Relaxed point defects in HgCdTeS (R3m)

Each is one defect in a periodic cell, named by the atoms that it adds and removes. Nearby atoms may have rearranged, and its site needn't be the most stable one. Unless it was free, the lattice is the bulk crystal's, which may come from another functional.

One interstitial Hg atom (Cd12Hg13S12Te12, charge +2), loosely relaxed in r2SCAN+rVV10:
49
Lattice="-8.7535 2.5269 -7.1701 -2.1884 -8.8442 -7.1701 -10.9419 1.2635 7.1701" pbc="T T T"
S -10.973 -6.333 -11.863
Cd -10.917 -3.827 -11.221
Te -10.931 -3.831 -8.383
Te -4.418 -7.336 -8.299
Te -15.274 -3.783 -8.332
Te -6.656 -3.843 -8.309
Te -8.562 -0.15 -8.291
Hg -17.494 -4.99 -7.179
Hg -13.118 -5.04 -7.157
Hg -8.858 -5.11 -7.091
Hg -10.945 -1.408 -7.146
Hg -15.651 -1.457 -6.959
S -8.757 -5.052 -4.587
S -4.369 -5.062 -4.557
S -17.522 -5.027 -4.641
S -13.119 -5.038 -4.628
S -19.68 -1.288 -4.639
S -10.937 -1.251 -4.62
S -6.569 -1.248 -4.558
S -13.12 2.53 -4.628
S -15.307 -1.254 -4.509
Cd -10.956 -6.322 -4.018
Cd -6.582 -6.325 -4.004
Cd -15.328 -6.238 -4.039
Cd -17.511 -2.529 -3.974
Cd -13.104 -2.536 -3.978
Cd -8.769 -2.532 -4.003
Cd -15.313 1.297 -3.982
Cd -10.948 1.264 -3.979
Cd -6.586 1.308 -4.047
Cd -4.417 -2.548 -3.938
Hg -2.169 -1.251 -1.798
Te -10.912 -6.295 -1.196
Te -8.722 -2.49 -1.161
Te -6.602 1.298 -1.21
Te -13.074 -2.554 -1.135
Te -4.537 -2.621 -1.055
Te -15.313 1.328 -1.138
Te -10.887 1.299 -1.148
Hg -13.1 0.019 -0.169
Hg -13.058 -7.534 -0.062
Hg -10.876 -3.803 -0.006
Hg -8.743 0.006 0.018
Hg -4.508 0.069 0.013
Hg -15.331 -3.429 0.144
Hg -17.198 -0.188 0.142
S -13.126 0.002 2.536
S -8.738 0.007 2.546
Cd -10.881 -1.31 3.137

One interstitial Hg atom (Cd12Hg13S12Te12), relaxed in r2SCAN+rVV10:
49
Lattice="-8.7535 2.5269 -7.1701 -2.1884 -8.8442 -7.1701 -10.9419 1.2635 7.1701" pbc="T T T"
S -10.946 -6.319 -11.763
Cd -10.976 -3.827 -11.099
Te -4.244 -7.743 -8.368
Te -6.563 -3.79 -8.367
Te -8.813 0.197 -8.36
Te -8.63 -7.464 -8.274
Te -15.312 -3.926 -8.268
Te -10.792 -3.751 -8.274
Hg -13.008 -4.93 -7.157
Hg -10.924 -1.209 -7.24
Hg -4.514 -5.364 -7.131
Hg -17.505 -5.22 -7.1
Hg -21.622 -4.898 -7.075
Hg -6.887 -1.226 -7.13
Hg -8.657 -4.991 -6.993
S -15.407 -1.313 -4.699
S -11.049 -1.246 -4.681
S -13.169 2.429 -4.673
S -17.515 -5.099 -4.57
S -13.071 -5.007 -4.621
S -19.741 -1.245 -4.568
S -4.456 -5.321 -4.544
S -8.746 -5.045 -4.493
S -6.839 -1.194 -4.542
Cd -10.972 1.246 -4.055
Cd -15.242 -6.274 -4.045
Cd -10.945 -6.317 -3.954
Cd -17.578 -2.566 -4.034
Cd -13.212 -2.496 -4.031
Cd -15.335 1.18 -4.028
Cd -6.624 -6.484 -3.922
Cd -8.934 -2.486 -3.915
Cd -6.612 1.256 -3.925
Cd -4.515 -2.595 -3.819
Te -13.194 -2.509 -1.209
Te -15.323 1.193 -1.207
Te -10.69 1.398 -1.236
Te -10.762 -6.209 -1.12
Te -4.479 -2.59 -1.082
Te -8.858 -2.453 -1.093
Hg -6.768 -3.918 -0.112
Hg -4.325 -0.028 -0.062
Hg -12.792 0.182 -0.104
Hg -8.564 0.044 0.015
Hg -11.076 -3.698 0.073
Hg -15.241 -1.226 0.719
S -12.916 0.123 2.504
S -8.684 0.03 2.55
Cd -10.866 -1.217 3.131

One interstitial Hg atom (Cd12Hg13S12Te12, charge +1, atomic moments summing to 0.6 μB), relaxed in r2SCAN+rVV10:
49
Lattice="-8.7535 2.5269 -7.1701 -2.1884 -8.8442 -7.1701 -10.9419 1.2635 7.1701" pbc="T T T"
S -10.949 -6.322 -11.698
Cd -10.972 -3.802 -11.094
Te -8.903 0.244 -8.351
Te -4.246 -7.839 -8.348
Te -15.28 -3.884 -8.291
Te -6.664 -3.847 -8.304
Te -10.842 -3.727 -8.268
Hg -4.508 -5.439 -7.215
Hg -11.007 -1.191 -7.194
Hg -6.953 -1.182 -7.216
Hg -13.035 -4.949 -7.109
Hg -17.441 -5.07 -7.031
Hg -8.84 -5.098 -6.965
Hg -21.589 -4.881 -6.992
S -15.348 -1.28 -4.67
S -4.403 -5.174 -4.616
S -13.114 -5.051 -4.584
S -10.998 -1.262 -4.645
S -6.685 -1.225 -4.617
S -13.155 2.478 -4.642
S -17.508 -5.067 -4.521
S -8.75 -5.052 -4.473
S -19.709 -1.256 -4.519
Cd -6.568 -6.397 -3.952
Cd -15.295 -6.333 -4.013
Cd -17.5 -2.522 -3.98
Cd -13.174 -2.518 -4.01
Cd -8.827 -2.49 -3.951
Cd -4.396 -2.533 -4.008
Cd -15.331 1.221 -4.007
Cd -10.988 1.235 -4.029
Cd -10.963 -6.329 -3.935
Cd -6.59 1.244 -3.924
Te -13.101 -2.606 -1.171
Te -4.478 -2.591 -1.201
Te -15.362 1.321 -1.167
Te -10.707 1.395 -1.203
Te -10.771 -6.212 -1.103
Te -8.804 -2.44 -1.116
Te -6.454 1.324 -1.099
Hg -12.836 0.16 -0.172
Hg -6.706 -3.878 -0.079
Hg -4.356 -0.106 -0.02
Hg -10.908 -3.716 0.142
Hg -8.603 0.038 0.068
Hg -15.324 -1.272 0.305
S -13.074 0.034 2.459
S -8.742 0.012 2.591
Cd -10.947 -1.233 3.153

One interstitial Hg atom (Cd12Hg13S12Te12, charge +2), relaxed in HSE06:
49
Lattice="-8.7535 2.5269 -7.1701 -2.1884 -8.8442 -7.1701 -10.9419 1.2635 7.1701" pbc="T T T"
S -10.962 -6.327 -11.866
Cd -10.915 -3.82 -11.206
Te -10.937 -3.832 -8.369
Te -4.417 -7.363 -8.306
Te -15.278 -3.782 -8.32
Te -6.649 -3.836 -8.291
Te -8.586 -0.135 -8.302
Hg -17.497 -5 -7.191
Hg -13.124 -5.047 -7.168
Hg -8.853 -5.107 -7.105
Hg -10.947 -1.412 -7.145
Hg -15.628 -1.443 -6.979
S -17.519 -5.023 -4.654
S -19.675 -1.288 -4.651
S -8.758 -5.055 -4.603
S -4.369 -5.059 -4.576
S -13.117 -5.036 -4.642
S -10.933 -1.256 -4.627
S -6.567 -1.251 -4.576
S -13.122 2.533 -4.632
S -15.309 -1.257 -4.53
Cd -10.958 -6.324 -4.006
Cd -6.582 -6.322 -3.988
Cd -15.328 -6.233 -4.034
Cd -13.106 -2.537 -3.966
Cd -8.765 -2.537 -3.987
Cd -15.316 1.293 -3.97
Cd -10.944 1.264 -3.976
Cd -6.579 1.304 -4.034
Cd -4.421 -2.55 -3.929
Cd -17.512 -2.53 -3.95
Hg -2.165 -1.247 -1.79
Te -10.913 -6.294 -1.187
Te -6.605 1.295 -1.198
Te -4.509 -2.603 -1.063
Te -13.083 -2.547 -1.126
Te -8.723 -2.493 -1.148
Te -15.315 1.318 -1.13
Te -10.891 1.295 -1.145
Hg -13.1 0.021 -0.16
Hg -13.053 -7.53 -0.056
Hg -10.888 -3.8 -0.016
Hg -8.749 0.004 0.005
Hg -4.514 0.07 0.018
Hg -15.328 -3.457 0.125
Hg -17.223 -0.171 0.125
S -13.125 0.004 2.548
S -8.734 0.006 2.531
Cd -10.875 -1.312 3.141

One interstitial Hg atom (Cd12Hg13S12Te12, charge +1, atomic moments summing to 0.6 μB), loosely relaxed in HSE06:
49
Lattice="-8.7535 2.5269 -7.1701 -2.1884 -8.8442 -7.1701 -10.9419 1.2635 7.1701" pbc="T T T"
S -10.939 -6.316 -11.715
Cd -10.97 -3.797 -11.085
Te -4.247 -7.852 -8.344
Te -15.282 -3.881 -8.28
Te -6.634 -3.832 -8.277
Te -10.851 -3.727 -8.26
Te -8.915 0.249 -8.344
Hg -4.515 -5.442 -7.22
Hg -11.011 -1.189 -7.2
Hg -6.96 -1.188 -7.221
Hg -13.038 -4.954 -7.122
Hg -17.448 -5.088 -7.049
Hg -8.834 -5.092 -6.983
Hg -21.603 -4.887 -7.006
S -15.347 -1.28 -4.672
S -10.994 -1.257 -4.653
S -13.149 2.477 -4.652
S -4.401 -5.172 -4.632
S -13.11 -5.046 -4.598
S -6.681 -1.225 -4.632
S -17.5 -5.067 -4.541
S -8.749 -5.051 -4.495
S -19.703 -1.251 -4.539
Cd -15.288 -6.337 -4.006
Cd -17.498 -2.523 -3.956
Cd -13.172 -2.514 -3.989
Cd -4.394 -2.534 -3.991
Cd -15.326 1.219 -3.986
Cd -10.98 1.24 -4.019
Cd -6.566 -6.397 -3.941
Cd -10.963 -6.329 -3.921
Cd -8.825 -2.489 -3.939
Cd -6.585 1.243 -3.914
Te -4.472 -2.587 -1.195
Te -10.71 1.392 -1.201
Te -10.782 -6.218 -1.087
Te -13.133 -2.582 -1.149
Te -8.802 -2.444 -1.108
Te -15.358 1.283 -1.146
Te -6.46 1.322 -1.089
Hg -12.839 0.159 -0.181
Hg -6.702 -3.874 -0.084
Hg -4.355 -0.106 -0.028
Hg -10.93 -3.71 0.125
Hg -8.608 0.037 0.054
Hg -15.323 -1.272 0.303
S -13.073 0.033 2.445
S -8.734 0.014 2.576
Cd -10.945 -1.228 3.162

One interstitial Hg atom (Cd12Hg13S12Te12), loosely relaxed in HSE06:
49
Lattice="-8.7535 2.5269 -7.1701 -2.1884 -8.8442 -7.1701 -10.9419 1.2635 7.1701" pbc="T T T"
S -10.938 -6.314 -11.774
Cd -10.974 -3.824 -11.089
Te -4.245 -7.747 -8.358
Te -8.824 0.199 -8.355
Te -15.319 -3.928 -8.258
Te -10.805 -3.756 -8.27
Te -6.535 -3.774 -8.331
Hg -13.015 -4.939 -7.167
Hg -10.935 -1.207 -7.249
Hg -4.511 -5.362 -7.14
Hg -17.508 -5.233 -7.118
Hg -21.634 -4.904 -7.085
Hg -6.886 -1.226 -7.139
Hg -8.663 -4.994 -7.01
S -15.4 -1.31 -4.7
S -11.043 -1.241 -4.688
S -13.161 2.431 -4.682
S -4.453 -5.33 -4.566
S -17.51 -5.097 -4.593
S -13.069 -5.005 -4.634
S -19.735 -1.244 -4.588
S -6.843 -1.189 -4.563
S -8.745 -5.046 -4.512
Cd -15.239 -6.277 -4.035
Cd -17.572 -2.565 -4.011
Cd -13.205 -2.493 -4.012
Cd -15.327 1.182 -4.006
Cd -10.966 1.249 -4.043
Cd -6.619 -6.483 -3.909
Cd -10.946 -6.32 -3.941
Cd -8.929 -2.485 -3.904
Cd -6.61 1.255 -3.917
Cd -4.528 -2.605 -3.813
Te -13.219 -2.485 -1.185
Te -15.315 1.161 -1.178
Te -10.688 1.4 -1.231
Te -10.769 -6.213 -1.104
Te -4.474 -2.589 -1.085
Te -8.863 -2.455 -1.084
Te -6.457 1.373 -1.099
Hg -6.765 -3.912 -0.115
Hg -4.327 -0.034 -0.07
Hg -12.792 0.183 -0.115
Hg -8.575 0.044 0.006
Hg -11.089 -3.692 0.056
Hg -15.232 -1.221 0.726
S -8.678 0.029 2.539
S -12.902 0.131 2.477
Cd -10.867 -1.213 3.139
